Relaxed crystal structures

Cu2MgSiSe4 (I-42m), relaxed in r2SCAN:
{"group": "I-42m", "cell": {"a": 5.681, "c": 10.868}, "sites": [["Cu", "4d", 0, 0.5, 0.25], ["Mg", "2a", 0, 0, 0], ["Si", "2b", 0, 0, 0.5], ["Se", "8i", 0.272, 0.272, 0.1282]]}
